Relaxed structures from a DFT study of a vacancy on an outer site of S in free-standing monolayer TiS3

They can include metastable forms and reference structures, such as a clean host or a free molecule. Learned potentials proposed many of the starting structures, and made any amorphous part.

A slab (S143Ti48, charge -1, net moment 1 μB), relaxed in r2SCAN+rVV10:
191
Lattice="20.407 0 0 0 20.027 0 0 0 22" pbc="T T F"
S 3.412 1.488 8.115
S 6.813 1.491 8.138
S 16.996 1.49 8.138
S 20.397 1.488 8.115
S 3.408 3.524 8.14
S 20.401 3.524 8.14
S 3.408 16.487 8.14
S 20.4 16.487 8.14
S 3.412 18.523 8.115
S 6.813 18.519 8.138
S 16.996 18.519 8.138
S 20.397 18.523 8.115
S 10.208 1.48 8.157
S 13.602 1.48 8.157
S 6.811 3.526 8.152
S 10.208 3.516 8.158
S 13.601 3.516 8.158
S 16.998 3.526 8.152
S 0.004 6.488 8.182
S 3.398 6.488 8.181
S 6.794 6.488 8.178
S 10.201 6.487 8.172
S 13.609 6.487 8.172
S 17.015 6.488 8.178
S 0.004 8.523 8.19
S 3.398 8.523 8.19
S 6.794 8.523 8.183
S 10.201 8.522 8.173
S 13.608 8.522 8.174
S 17.015 8.523 8.183
S 0.004 11.487 8.19
S 3.398 11.488 8.19
S 6.794 11.487 8.183
S 10.201 11.488 8.173
S 13.608 11.487 8.174
S 17.015 11.487 8.183
S 0.004 13.522 8.182
S 3.398 13.523 8.182
S 6.794 13.521 8.178
S 10.201 13.523 8.172
S 13.608 13.523 8.172
S 17.014 13.521 8.178
S 6.811 16.484 8.152
S 10.208 16.493 8.158
S 13.601 16.493 8.158
S 16.998 16.484 8.152
S 10.207 18.529 8.157
S 13.601 18.529 8.157
Ti 1.701 2.486 9.616
Ti 5.107 2.493 9.638
Ti 18.702 2.493 9.639
Ti 1.701 17.525 9.617
Ti 5.107 17.517 9.638
Ti 18.702 17.518 9.639
Ti 8.507 2.498 9.657
Ti 11.905 2.496 9.664
Ti 15.302 2.498 9.658
Ti 1.701 7.498 9.692
Ti 5.095 7.499 9.689
Ti 8.5 7.503 9.677
Ti 11.905 7.503 9.674
Ti 15.309 7.503 9.677
Ti 18.714 7.499 9.69
Ti 1.701 12.512 9.692
Ti 5.095 12.511 9.689
Ti 8.5 12.507 9.677
Ti 11.904 12.506 9.674
Ti 15.309 12.507 9.677
Ti 18.713 12.511 9.69
Ti 8.507 17.511 9.657
Ti 11.904 17.513 9.664
Ti 15.301 17.511 9.658
S 1.7 20.019 10.46
S 5.151 20.018 10.484
S 8.514 20.018 10.545
S 15.294 20.018 10.546
S 18.657 20.019 10.485
S 1.701 4.982 10.56
S 5.096 4.986 10.562
S 8.503 4.997 10.561
S 11.905 4.998 10.561
S 15.306 4.997 10.561
S 18.713 4.986 10.563
S 1.701 10.005 10.587
S 5.096 10.005 10.583
S 8.499 10.005 10.573
S 11.904 10.005 10.569
S 15.309 10.005 10.573
S 18.713 10.005 10.583
S 1.701 15.029 10.56
S 5.096 15.024 10.563
S 8.502 15.012 10.561
S 11.904 15.011 10.561
S 15.306 15.012 10.561
S 18.713 15.024 10.563
S 11.904 20.018 10.557
S 0.019 2.461 11.408
S 3.383 2.461 11.408
S 6.795 2.49 11.414
S 10.202 2.494 11.428
S 13.607 2.494 11.429
S 17.014 2.49 11.415
S 6.801 7.497 11.447
S 10.204 7.501 11.44
S 13.606 7.501 11.441
S 17.008 7.497 11.447
S 6.801 12.513 11.447
S 10.203 12.509 11.44
S 13.605 12.509 11.441
S 17.008 12.513 11.447
S 0.019 17.549 11.408
S 3.383 17.549 11.408
S 6.795 17.519 11.415
S 10.202 17.515 11.428
S 13.607 17.515 11.429
S 17.014 17.519 11.415
S 0.006 7.487 11.461
S 3.396 7.487 11.461
S 0.006 12.523 11.461
S 3.396 12.523 11.461
Ti 3.414 20.019 12.223
Ti 20.395 20.019 12.223
Ti 0.007 4.956 12.333
Ti 3.395 4.956 12.333
Ti 6.8 4.987 12.325
Ti 10.203 4.996 12.327
Ti 13.606 4.996 12.327
Ti 17.01 4.987 12.325
Ti 6.801 10.005 12.342
Ti 10.204 10.005 12.335
Ti 13.605 10.005 12.335
Ti 17.007 10.005 12.343
Ti 6.799 15.023 12.325
Ti 10.203 15.013 12.327
Ti 13.605 15.013 12.327
Ti 17.009 15.023 12.325
Ti 0.007 15.054 12.333
Ti 3.395 15.054 12.333
Ti 6.791 20.018 12.293
Ti 10.199 20.018 12.319
Ti 13.61 20.018 12.32
Ti 17.018 20.018 12.293
Ti 0.002 10.005 12.351
Ti 3.4 10.005 12.351
S 5.052 1.006 13.773
S 8.482 1.008 13.811
S 11.904 1.009 13.823
S 15.327 1.008 13.812
S 18.756 1.005 13.774
S 1.701 3.856 13.78
S 5.109 3.96 13.84
S 8.506 3.972 13.827
S 11.904 3.977 13.828
S 15.303 3.972 13.827
S 18.7 3.96 13.84
S 5.094 5.995 13.821
S 8.497 6.007 13.83
S 11.905 6.012 13.831
S 15.312 6.007 13.83
S 18.715 5.995 13.821
S 8.506 8.987 13.841
S 11.904 8.987 13.838
S 15.303 8.987 13.841
S 5.105 11.023 13.85
S 8.506 11.023 13.841
S 11.904 11.022 13.838
S 15.303 11.022 13.841
S 5.094 14.015 13.821
S 8.497 14.002 13.83
S 11.904 13.997 13.831
S 15.312 14.002 13.83
S 18.715 14.015 13.821
S 8.506 16.037 13.827
S 11.904 16.033 13.828
S 15.302 16.037 13.827
S 18.699 16.05 13.84
S 5.109 16.05 13.839
S 1.701 16.154 13.78
S 5.051 19.005 13.774
S 8.482 19.001 13.811
S 11.905 19.001 13.823
S 15.328 19.001 13.812
S 18.757 19.004 13.774
S 1.701 20.022 13.782
S 1.701 5.898 13.885
S 1.701 8.985 13.853
S 5.105 8.987 13.85
S 18.704 8.987 13.85
S 1.701 11.025 13.853
S 18.704 11.023 13.85
S 1.701 14.113 13.885

A slab (S143Ti48, charge -2), relaxed in r2SCAN+rVV10:
191
Lattice="20.407 0 0 0 20.027 0 0 0 22" pbc="T T F"
S 3.411 1.487 8.113
S 6.812 1.49 8.136
S 16.995 1.49 8.137
S 20.396 1.487 8.113
S 3.407 3.524 8.139
S 6.809 3.526 8.15
S 16.998 3.526 8.15
S 20.4 3.524 8.138
S 3.406 16.487 8.138
S 6.809 16.484 8.15
S 20.399 16.486 8.139
S 3.41 18.523 8.113
S 6.811 18.52 8.136
S 16.994 18.52 8.136
S 20.396 18.523 8.113
S 10.207 1.48 8.155
S 13.601 1.48 8.155
S 10.207 3.517 8.156
S 13.6 3.517 8.156
S 0.003 6.487 8.18
S 3.397 6.488 8.179
S 6.794 6.488 8.176
S 10.2 6.487 8.17
S 13.607 6.487 8.17
S 17.013 6.488 8.177
S 0.003 8.523 8.188
S 3.397 8.524 8.189
S 6.793 8.524 8.181
S 10.2 8.523 8.171
S 13.607 8.523 8.172
S 17.014 8.524 8.181
S 0.003 11.487 8.189
S 3.396 11.487 8.188
S 6.793 11.487 8.181
S 10.2 11.488 8.171
S 13.607 11.488 8.171
S 17.013 11.487 8.181
S 0.003 13.523 8.179
S 3.397 13.523 8.18
S 6.793 13.522 8.176
S 10.199 13.524 8.17
S 13.607 13.524 8.17
S 17.013 13.522 8.176
S 10.206 16.493 8.156
S 13.6 16.493 8.156
S 16.997 16.484 8.15
S 10.206 18.53 8.155
S 13.6 18.53 8.155
Ti 1.7 2.485 9.618
Ti 5.106 2.493 9.64
Ti 18.701 2.493 9.64
Ti 1.699 17.525 9.618
Ti 5.105 17.518 9.64
Ti 18.7 17.518 9.64
Ti 8.507 2.499 9.658
Ti 11.904 2.497 9.665
Ti 15.301 2.499 9.658
Ti 1.7 7.498 9.693
Ti 5.095 7.5 9.69
Ti 8.499 7.503 9.678
Ti 11.904 7.503 9.675
Ti 15.308 7.503 9.678
Ti 18.713 7.5 9.69
Ti 1.7 12.512 9.693
Ti 5.094 12.511 9.69
Ti 8.498 12.507 9.678
Ti 11.903 12.507 9.675
Ti 15.308 12.507 9.678
Ti 18.712 12.511 9.69
Ti 8.506 17.512 9.658
Ti 11.903 17.514 9.665
Ti 15.3 17.512 9.658
S 1.699 20.019 10.461
S 5.15 20.018 10.485
S 8.513 20.019 10.545
S 15.293 20.019 10.546
S 18.657 20.019 10.486
S 1.7 4.982 10.561
S 5.095 4.986 10.563
S 8.502 4.998 10.561
S 11.904 4.998 10.562
S 15.306 4.998 10.561
S 18.712 4.986 10.563
S 1.7 10.005 10.587
S 5.095 10.005 10.583
S 8.498 10.005 10.573
S 11.903 10.005 10.569
S 15.308 10.005 10.573
S 18.712 10.005 10.583
S 1.699 15.028 10.56
S 5.094 15.024 10.563
S 8.501 15.013 10.561
S 11.903 15.012 10.562
S 15.305 15.013 10.561
S 18.712 15.024 10.563
S 11.903 20.019 10.557
S 0.018 2.461 11.408
S 3.382 2.461 11.408
S 6.795 2.491 11.415
S 10.201 2.494 11.429
S 13.606 2.494 11.429
S 17.012 2.491 11.415
S 6.8 7.497 11.447
S 10.203 7.501 11.441
S 13.605 7.501 11.441
S 17.007 7.497 11.447
S 6.8 12.513 11.447
S 10.202 12.509 11.441
S 13.604 12.509 11.441
S 17.006 12.513 11.447
S 0.017 17.549 11.408
S 3.382 17.549 11.408
S 6.795 17.52 11.415
S 10.2 17.516 11.429
S 13.606 17.516 11.429
S 17.012 17.52 11.415
S 0.005 7.487 11.461
S 3.395 7.487 11.461
S 0.005 12.523 11.461
S 3.395 12.523 11.461
Ti 3.413 20.019 12.222
Ti 20.394 20.019 12.222
Ti 0.006 4.956 12.333
Ti 3.394 4.957 12.332
Ti 6.799 4.987 12.325
Ti 10.202 4.997 12.326
Ti 13.605 4.996 12.327
Ti 17.008 4.987 12.325
Ti 6.8 10.005 12.342
Ti 10.203 10.005 12.334
Ti 13.604 10.005 12.335
Ti 17.006 10.005 12.342
Ti 6.798 15.023 12.325
Ti 10.202 15.014 12.326
Ti 13.604 15.014 12.327
Ti 17.008 15.023 12.325
Ti 0.005 15.054 12.333
Ti 3.394 15.054 12.332
Ti 6.79 20.019 12.292
Ti 10.198 20.019 12.319
Ti 13.609 20.019 12.319
Ti 17.016 20.018 12.293
Ti 0.001 10.005 12.35
Ti 3.399 10.005 12.35
S 5.05 1.007 13.774
S 8.48 1.01 13.814
S 11.903 1.01 13.825
S 15.326 1.009 13.814
S 18.756 1.006 13.775
S 1.7 3.855 13.783
S 5.108 3.96 13.843
S 8.505 3.972 13.829
S 11.904 3.977 13.831
S 15.302 3.972 13.83
S 18.7 3.96 13.842
S 5.094 5.997 13.823
S 8.496 6.008 13.832
S 11.904 6.013 13.834
S 15.31 6.008 13.832
S 18.713 5.996 13.823
S 8.505 8.987 13.843
S 11.903 8.987 13.84
S 15.302 8.987 13.843
S 8.505 11.023 13.843
S 11.903 11.023 13.84
S 15.302 11.023 13.843
S 5.093 14.015 13.824
S 8.496 14.002 13.832
S 11.903 13.997 13.834
S 15.31 14.002 13.832
S 18.713 14.014 13.823
S 8.504 16.038 13.829
S 11.903 16.034 13.831
S 15.301 16.038 13.83
S 5.107 16.051 13.842
S 18.699 16.05 13.843
S 1.7 16.155 13.783
S 5.05 19.005 13.775
S 8.481 19.001 13.814
S 11.903 19.001 13.825
S 15.326 19.001 13.814
S 18.756 19.004 13.775
S 1.7 20.018 13.787
S 1.7 5.898 13.887
S 1.7 8.985 13.854
S 5.104 8.987 13.853
S 18.703 8.987 13.852
S 1.7 11.025 13.855
S 5.104 11.024 13.852
S 18.703 11.024 13.852
S 1.699 14.113 13.887

A slab (S143Ti48), relaxed in rev-vdW-DF2:
191
Lattice="20.3789 0 0 0 19.9702 0 0 0 22" pbc="T T F"
S 3.406 1.469 8.111
S 6.802 1.472 8.132
S 16.974 1.472 8.132
S 20.37 1.469 8.111
S 3.404 3.527 8.13
S 6.803 3.529 8.145
S 16.972 3.529 8.145
S 20.371 3.527 8.129
S 3.404 16.425 8.13
S 6.803 16.424 8.145
S 16.972 16.424 8.145
S 20.371 16.425 8.13
S 3.406 18.483 8.112
S 6.802 18.48 8.132
S 16.974 18.48 8.132
S 20.37 18.483 8.111
S 10.193 1.462 8.15
S 13.583 1.462 8.15
S 10.194 3.52 8.152
S 13.581 3.52 8.152
S 0.004 6.455 8.176
S 3.393 6.456 8.176
S 6.784 6.456 8.172
S 10.186 6.455 8.166
S 13.589 6.455 8.166
S 16.991 6.456 8.172
S 0.004 8.512 8.184
S 3.393 8.512 8.184
S 6.784 8.512 8.176
S 10.186 8.511 8.167
S 13.589 8.511 8.167
S 16.991 8.512 8.176
S 0.004 11.44 8.184
S 3.393 11.441 8.184
S 6.784 11.44 8.176
S 10.186 11.441 8.167
S 13.589 11.441 8.167
S 16.991 11.44 8.177
S 0.004 13.497 8.176
S 3.393 13.497 8.176
S 6.784 13.496 8.172
S 10.186 13.498 8.166
S 13.589 13.498 8.166
S 16.991 13.496 8.172
S 10.194 16.433 8.152
S 13.582 16.433 8.152
S 10.192 18.49 8.15
S 13.583 18.49 8.15
Ti 1.698 2.481 9.606
Ti 5.099 2.487 9.628
Ti 8.495 2.491 9.648
Ti 15.28 2.491 9.648
Ti 18.677 2.487 9.628
Ti 1.698 17.471 9.606
Ti 5.099 17.466 9.628
Ti 8.495 17.462 9.648
Ti 15.28 17.462 9.648
Ti 18.677 17.466 9.628
Ti 11.888 2.488 9.654
Ti 1.698 7.477 9.683
Ti 5.088 7.478 9.681
Ti 8.487 7.481 9.668
Ti 11.888 7.481 9.664
Ti 15.288 7.481 9.668
Ti 18.688 7.478 9.681
Ti 1.698 12.475 9.683
Ti 5.088 12.474 9.681
Ti 8.487 12.471 9.668
Ti 11.888 12.471 9.664
Ti 15.288 12.471 9.668
Ti 18.688 12.474 9.681
Ti 11.888 17.464 9.654
S 1.697 19.961 10.455
S 5.144 19.962 10.477
S 8.504 19.961 10.537
S 11.887 19.961 10.549
S 15.271 19.961 10.537
S 18.63 19.962 10.477
S 1.698 4.968 10.551
S 5.088 4.973 10.554
S 8.491 4.983 10.553
S 11.888 4.983 10.554
S 15.285 4.983 10.553
S 18.687 4.973 10.555
S 1.698 9.976 10.58
S 5.088 9.976 10.576
S 8.487 9.976 10.566
S 11.888 9.976 10.561
S 15.288 9.976 10.566
S 18.687 9.976 10.576
S 1.698 14.985 10.552
S 5.088 14.98 10.555
S 8.491 14.969 10.553
S 11.888 14.969 10.554
S 15.285 14.969 10.553
S 18.687 14.98 10.555
S 0.019 2.456 11.409
S 3.378 2.456 11.409
S 6.784 2.484 11.416
S 10.187 2.487 11.43
S 13.589 2.487 11.43
S 16.992 2.484 11.416
S 6.792 7.476 11.449
S 10.189 7.479 11.442
S 13.586 7.479 11.442
S 16.984 7.476 11.449
S 6.792 12.476 11.449
S 10.189 12.473 11.443
S 13.586 12.473 11.443
S 16.983 12.476 11.449
S 0.019 17.497 11.41
S 3.378 17.497 11.41
S 6.784 17.469 11.416
S 10.187 17.465 11.43
S 13.589 17.465 11.431
S 16.992 17.469 11.417
S 0.006 7.465 11.464
S 3.391 7.465 11.464
S 0.006 12.487 11.464
S 3.39 12.487 11.464
Ti 3.408 19.962 12.231
Ti 20.367 19.962 12.231
Ti 0.007 4.941 12.337
Ti 3.39 4.941 12.337
Ti 6.79 4.973 12.329
Ti 10.189 4.982 12.331
Ti 13.587 4.982 12.331
Ti 16.986 4.972 12.329
Ti 6.792 9.976 12.347
Ti 10.189 9.976 12.339
Ti 13.586 9.976 12.339
Ti 16.984 9.976 12.347
Ti 0.006 15.011 12.338
Ti 3.39 15.011 12.337
Ti 6.79 14.98 12.329
Ti 10.189 14.97 12.331
Ti 13.587 14.97 12.331
Ti 16.986 14.98 12.329
Ti 6.78 19.961 12.295
Ti 10.184 19.961 12.323
Ti 13.591 19.961 12.323
Ti 16.996 19.961 12.295
Ti 0.002 9.976 12.356
Ti 3.395 9.976 12.356
S 5.048 1.016 13.776
S 8.47 1.018 13.812
S 11.888 1.019 13.824
S 15.306 1.019 13.812
S 18.727 1.016 13.776
S 1.698 3.827 13.78
S 5.103 3.936 13.841
S 8.495 3.947 13.828
S 15.281 3.947 13.828
S 18.672 3.936 13.841
S 11.888 3.952 13.829
S 5.086 5.992 13.821
S 8.484 6.004 13.831
S 11.888 6.008 13.832
S 15.291 6.004 13.831
S 18.69 5.992 13.821
S 8.494 8.948 13.843
S 11.888 8.948 13.839
S 15.281 8.948 13.843
S 8.494 11.005 13.843
S 11.888 11.004 13.839
S 15.281 11.005 13.843
S 8.485 13.949 13.831
S 11.888 13.944 13.832
S 15.291 13.949 13.831
S 5.086 13.961 13.822
S 18.69 13.96 13.822
S 5.103 16.017 13.841
S 8.495 16.005 13.828
S 11.888 16.001 13.829
S 15.281 16.005 13.828
S 18.672 16.017 13.842
S 1.698 16.125 13.78
S 5.046 18.937 13.777
S 8.469 18.934 13.812
S 11.888 18.933 13.824
S 15.306 18.934 13.812
S 18.729 18.937 13.776
S 1.698 19.967 13.793
S 1.698 5.89 13.889
S 1.698 8.945 13.854
S 5.098 8.948 13.852
S 18.677 8.947 13.852
S 1.698 11.007 13.854
S 5.098 11.005 13.852
S 18.677 11.005 13.852
S 1.698 14.062 13.889
